Relaxed surfaces of NaCr2OF5 (Pmc21)

Miller indices refer to the conventional cell with roughly a = 7.4 Å, b = 5.3 Å, c = 5.4 Å. A slab's termination, or an adsorbate's site, needn't be the most stable one. Unless it was free, the lattice is the bulk crystal's, which may come from another functional.

A (011) slab (24 Cr, 60 F, 12 Na and 12 O atoms), relaxed in r2SCAN+U with the first 36 atoms held:
108
Lattice="7.4059 0 0 0 15.1203 0 0 0 24.8512" pbc="T T F"
F 2.122 6.532 11.19
F 5.284 6.532 11.19
F 2.122 14.092 11.19
F 5.284 14.092 11.19
O 0 0.67 11.291
O 0 8.23 11.291
F 3.703 4.3 11.415
F 3.703 11.86 11.415
Cr 1.818 0.843 11.603
Cr 5.588 0.843 11.603
Cr 1.818 4.664 11.644
Cr 5.588 4.664 11.644
Cr 1.818 8.404 11.603
Cr 5.588 8.404 11.603
Cr 1.818 12.225 11.644
Cr 5.588 12.225 11.644
O 0 4.974 11.82
O 0 12.535 11.82
F 3.703 1.069 11.969
F 1.545 2.756 11.977
F 5.861 2.756 11.977
F 3.703 8.629 11.969
F 1.545 10.316 11.977
F 5.861 10.316 11.977
F 1.545 0.495 13.509
F 5.861 0.495 13.509
F 2.122 5.062 13.519
F 5.284 5.062 13.519
F 1.545 8.055 13.509
F 5.861 8.055 13.509
F 2.122 12.622 13.519
F 5.284 12.622 13.519
Na 0 6.369 13.645
Na 0 13.929 13.645
Na 0 2.605 13.661
Na 0 10.165 13.661
F 2.088 2.811 7.315
F 5.318 10.371 7.315
F 3.733 0.618 7.385
F 5.321 2.774 7.373
O 0.002 4.533 7.403
F 3.672 8.178 7.385
F 2.085 10.334 7.373
O 7.404 12.093 7.403
F 3.706 4.876 7.667
F 3.7 12.436 7.667
Cr 1.826 0.922 7.824
Cr 1.758 4.619 7.82
Cr 5.654 4.614 7.827
Cr 5.58 8.482 7.824
Cr 1.752 12.174 7.827
Cr 5.648 12.179 7.82
Cr 5.605 0.935 7.923
O 7.38 1.126 7.944
Cr 1.8 8.495 7.923
O 0.026 8.686 7.944
F 1.638 6.549 8.149
F 5.764 6.52 8.111
F 1.642 14.08 8.111
F 5.768 14.109 8.149
F 5.206 1.325 9.715
F 1.579 4.291 9.665
F 5.842 4.276 9.67
F 2.2 8.886 9.715
F 1.564 11.837 9.67
F 5.827 11.851 9.665
F 2.136 1.337 9.753
F 5.27 8.897 9.753
Na 0.046 2.57 9.905
Na 7.378 6.465 9.862
Na 7.36 10.13 9.905
Na 0.028 14.025 9.862
O 7.393 4.399 14.997
O 0.013 11.959 14.997
F 2.135 2.713 15.065
F 5.26 2.709 15.06
F 2.146 10.27 15.06
F 5.271 10.274 15.065
F 3.727 0.496 15.367
Cr 5.615 4.58 15.447
F 3.679 8.057 15.367
Cr 1.791 12.14 15.447
Cr 1.815 0.844 15.507
Cr 5.626 0.86 15.525
O 7.378 1.203 15.467
Cr 1.798 4.588 15.455
Cr 1.78 8.42 15.525
Cr 5.591 8.405 15.507
O 0.027 8.763 15.467
Cr 5.607 12.148 15.455
F 1.466 6.513 15.74
F 5.921 6.497 15.726
F 1.485 14.058 15.726
F 5.94 14.073 15.74
F 3.707 4.839 15.77
F 3.699 12.399 15.77
F 1.733 1.051 17.341
F 5.594 1.085 17.331
F 5.966 4.345 17.262
F 1.421 4.361 17.27
F 1.812 8.645 17.331
F 5.673 8.611 17.341
F 1.44 11.905 17.262
F 5.985 11.921 17.27
Na 0.006 2.593 17.451
Na 7.377 6.184 17.475
Na 7.4 10.153 17.451
Na 0.029 13.744 17.475

A (010) slab (8 Cr, 20 F, 4 Na and 4 O atoms), relaxed in r2SCAN+U:
36
Lattice="5.3682 0 0 0 7.4059 0 0 0 24.9622" pbc="T T F"
F 4.282 1.615 7.54
F 4.282 5.791 7.539
F 2.705 3.703 8.094
Na 0.121 0 8.404
Cr 2.808 1.82 8.585
Cr 2.808 5.586 8.585
O 2.473 0 8.725
F 1.066 2.111 9.517
F 1.066 5.295 9.517
F 3.71 2.138 10.212
F 3.71 5.269 10.212
O 5.259 0 10.747
Na 2.885 0 11.1
Cr 0.047 1.812 11.122
Cr 0.047 5.594 11.122
F 0.146 3.703 11.55
F 1.639 1.526 12.21
F 1.639 5.88 12.209
F 4.323 1.526 12.753
F 4.323 5.88 12.752
F 2.83 3.703 13.412
Cr 2.731 1.812 13.84
Cr 2.731 5.594 13.84
Na 0.201 0 13.862
O 2.575 0 14.215
F 1.026 5.268 14.75
F 1.026 2.137 14.75
F 3.75 2.111 15.446
F 3.75 5.295 15.446
O 5.158 0 16.238
Cr 0.124 1.819 16.378
Cr 0.124 5.586 16.377
Na 2.805 0 16.558
F 0.021 3.703 16.869
F 1.598 1.615 17.423
F 1.598 5.791 17.422

A (011) slab (24 Cr, 60 F, 12 Na and 12 O atoms, net moment 2.2 μB), relaxed in r2SCAN+U with the first 36 atoms held:
108
Lattice="7.4059 0 0 0 15.1203 0 0 0 24.6282" pbc="T T F"
F 2.122 1.313 11.2
F 5.284 1.313 11.2
F 1.545 4.306 11.19
F 5.861 4.306 11.19
F 2.122 8.873 11.2
F 5.284 8.873 11.2
F 1.545 11.866 11.19
F 5.861 11.866 11.19
Na 0 2.621 11.326
Na 0 6.417 11.342
Na 0 10.181 11.326
Na 0 13.977 11.342
F 2.122 6.532 12.651
F 5.284 6.532 12.651
F 2.122 14.092 12.651
F 5.284 14.092 12.651
O 0 0.67 12.753
O 0 8.23 12.753
F 3.703 4.3 12.877
F 3.703 11.86 12.877
Cr 1.818 0.843 13.064
Cr 5.588 0.843 13.064
Cr 1.818 4.664 13.105
Cr 5.588 4.664 13.105
Cr 1.818 8.404 13.064
Cr 5.588 8.404 13.064
Cr 1.818 12.225 13.105
Cr 5.588 12.225 13.105
O 0 4.974 13.281
O 0 12.535 13.281
F 3.703 1.069 13.43
F 1.545 2.756 13.438
F 5.861 2.756 13.438
F 3.703 8.629 13.43
F 1.545 10.316 13.438
F 5.861 10.316 13.438
Na 0.009 6.463 7.239
Na 7.397 14.023 7.239
F 1.749 4.981 7.409
F 5.544 5.041 7.431
F 5.657 12.541 7.409
F 1.862 12.601 7.431
F 1.456 0.63 7.465
F 5.979 0.648 7.459
Na 0.032 2.51 7.486
F 1.427 8.208 7.459
F 5.95 8.19 7.465
Na 7.374 10.07 7.486
F 2.125 2.755 8.882
F 5.28 2.772 8.862
F 2.126 10.332 8.862
F 5.281 10.315 8.882
F 3.686 0.529 9.084
O 7.367 4.326 9.116
F 3.72 8.089 9.084
O 0.039 11.886 9.116
Cr 1.826 4.641 9.216
Cr 5.634 4.639 9.188
Cr 1.772 12.199 9.188
Cr 5.58 12.201 9.216
Cr 1.779 0.881 9.27
Cr 5.595 0.883 9.269
Cr 1.811 8.443 9.269
Cr 5.627 8.441 9.27
F 3.737 4.89 9.498
F 3.669 12.45 9.498
O 0.018 1.203 9.593
F 1.535 6.533 9.646
F 5.901 6.525 9.64
O 7.388 8.763 9.593
F 1.505 14.085 9.64
F 5.871 14.093 9.646
F 1.642 0.457 15.014
F 5.867 0.525 14.962
F 2.17 5.108 15.011
F 5.237 5.092 15.008
Na 0.033 6.454 15.013
F 5.764 8.018 15.014
F 1.539 8.086 14.962
F 2.169 12.653 15.008
F 5.236 12.668 15.011
Na 7.373 14.014 15.013
Na 7.338 2.555 15.148
Na 0.068 10.115 15.148
F 2.097 2.74 16.511
F 5.309 10.3 16.511
F 5.305 2.773 16.613
O 0.001 4.432 16.63
F 2.101 10.334 16.613
O -0.001 11.992 16.63
Cr 1.808 4.637 16.785
Cr 5.593 4.646 16.795
Cr 1.813 12.206 16.795
Cr 5.598 12.198 16.785
Cr 1.749 0.839 16.881
Cr 5.657 8.399 16.881
Cr 5.603 0.844 17.06
Cr 1.803 8.405 17.06
F 3.659 0.636 17.239
O 0.05 1.172 17.216
F 3.747 8.196 17.239
O 7.356 8.732 17.216
F 5.821 6.501 17.282
F 1.585 14.061 17.282
F 3.7 4.75 17.353
F 1.61 6.438 17.357
F 3.705 12.31 17.353
F 5.796 13.998 17.357

A (100) slab (16 Cr, 40 F, 8 Na and 8 O atoms), relaxed in r2SCAN+U:
72
Lattice="5.3682 0 0 0 10.6469 0 0 0 29.6318" pbc="T T F"
F 0.113 3.595 7.474
F 0.113 8.919 7.474
F 3.735 5.058 8.947
F 3.735 10.382 8.947
F 1.083 0.327 8.96
F 1.083 5.65 8.959
Cr 0.024 4.014 9.214
Cr 0.024 9.337 9.214
Cr 2.692 1.28 9.362
Cr 2.692 6.603 9.361
F 4.257 2.394 9.53
F 1.633 2.892 9.542
F 4.257 7.717 9.529
F 1.633 8.216 9.542
O 2.593 0.933 11.12
Na 0.189 1.313 11.1
Na 2.915 3.985 11.103
O 5.285 4.358 11.107
O 2.593 6.257 11.12
Na 0.19 6.638 11.099
Na 2.915 9.308 11.103
O 5.285 9.68 11.107
F 4.277 2.409 12.649
F 1.607 2.911 12.65
F 4.277 7.732 12.65
F 1.607 8.235 12.65
Cr 0.013 4.03 12.908
Cr 0.013 9.353 12.908
Cr 2.695 1.309 12.955
Cr 2.695 6.632 12.955
F 1.052 0.318 13.239
F 3.732 5.024 13.238
F 1.052 5.641 13.239
F 3.732 10.347 13.238
F 2.795 1.728 14.817
F 0.111 3.595 14.815
F 2.795 7.051 14.817
F 0.111 8.919 14.815
F 1.047 0.3 16.393
F 3.736 5.006 16.393
F 1.048 5.623 16.393
F 3.736 10.329 16.393
Cr 2.697 1.294 16.724
Cr 0.01 4.015 16.677
Cr 2.697 6.617 16.724
Cr 0.011 9.338 16.677
F 4.291 2.412 16.982
F 1.593 2.915 16.983
F 4.292 7.736 16.982
F 1.593 8.238 16.982
O 2.601 0.966 18.525
Na 0.231 1.339 18.529
Na 2.873 4.01 18.532
O 5.277 4.39 18.511
O 2.601 6.29 18.525
Na 0.231 6.663 18.529
Na 2.874 9.333 18.533
O 5.277 9.713 18.512
F 4.317 2.431 20.089
F 1.573 2.93 20.102
F 4.317 7.755 20.09
F 1.573 8.253 20.103
Cr 0.008 4.044 20.27
Cr 0.008 9.368 20.271
Cr 2.708 1.31 20.418
Cr 2.708 6.633 20.418
F 1.051 0.266 20.685
F 3.767 4.997 20.672
F 1.051 5.589 20.684
F 3.767 10.321 20.672
F 2.797 1.729 22.158
F 2.797 7.051 22.158

A (001) slab (16 Cr, 40 F, 8 Na and 8 O atoms), relaxed in r2SCAN+U with the first 28 atoms held:
72
Lattice="7.4059 0 0 0 10.6469 0 0 0 25.0046" pbc="T T F"
O 0 0.959 11.092
O 0 6.282 11.092
Cr 1.818 1.302 11.188
Cr 5.588 1.302 11.188
Cr 1.818 6.625 11.188
Cr 5.588 6.625 11.188
F 3.703 1.721 11.286
F 3.703 7.044 11.286
Na 0 4.004 11.387
Na 0 9.327 11.387
F 2.122 5.014 12.226
F 5.284 5.014 12.226
F 2.122 10.338 12.226
F 5.284 10.338 12.226
F 1.545 2.409 12.778
F 5.861 2.409 12.778
F 1.545 7.733 12.778
F 5.861 7.733 12.778
O 0 4.365 13.776
O 0 9.688 13.776
Cr 1.818 4.022 13.873
Cr 5.588 4.022 13.873
Cr 1.818 9.345 13.873
Cr 5.588 9.345 13.873
F 3.703 3.603 13.97
F 3.703 8.926 13.97
Na 0 1.32 14.071
Na 0 6.643 14.071
F 1.606 2.475 7.513
F 5.8 2.475 7.513
F 1.606 7.799 7.513
F 5.8 7.799 7.513
F 3.703 3.879 8.348
F 3.703 9.203 8.348
Na 0 1.348 8.493
O 0 4.42 8.456
Na 0 6.671 8.493
O 0 9.743 8.456
Cr 1.771 3.954 8.557
Cr 5.635 3.954 8.557
Cr 1.771 9.277 8.557
Cr 5.635 9.277 8.557
F 2.109 0.33 9.557
F 5.297 0.33 9.557
F 2.109 5.654 9.557
F 5.297 5.654 9.557
F 1.61 2.971 10.179
F 5.796 2.971 10.179
F 1.61 8.294 10.179
F 5.796 8.294 10.179
F 2.123 0.375 14.85
F 5.283 0.375 14.85
F 2.123 5.698 14.85
F 5.283 5.698 14.85
F 1.629 2.971 15.511
F 5.777 2.971 15.511
F 1.629 8.294 15.511
F 5.777 8.294 15.511
Cr 1.835 1.229 16.5
Cr 5.571 1.229 16.5
Cr 1.835 6.553 16.5
Cr 5.571 6.553 16.5
O 0 1.236 16.556
O 0 6.559 16.556
F 3.703 1.655 16.814
Na 0 4.079 16.85
F 3.703 6.978 16.814
Na 0 9.403 16.85
F 1.92 5.056 17.537
F 5.485 5.056 17.537
F 1.92 10.379 17.537
F 5.485 10.379 17.537
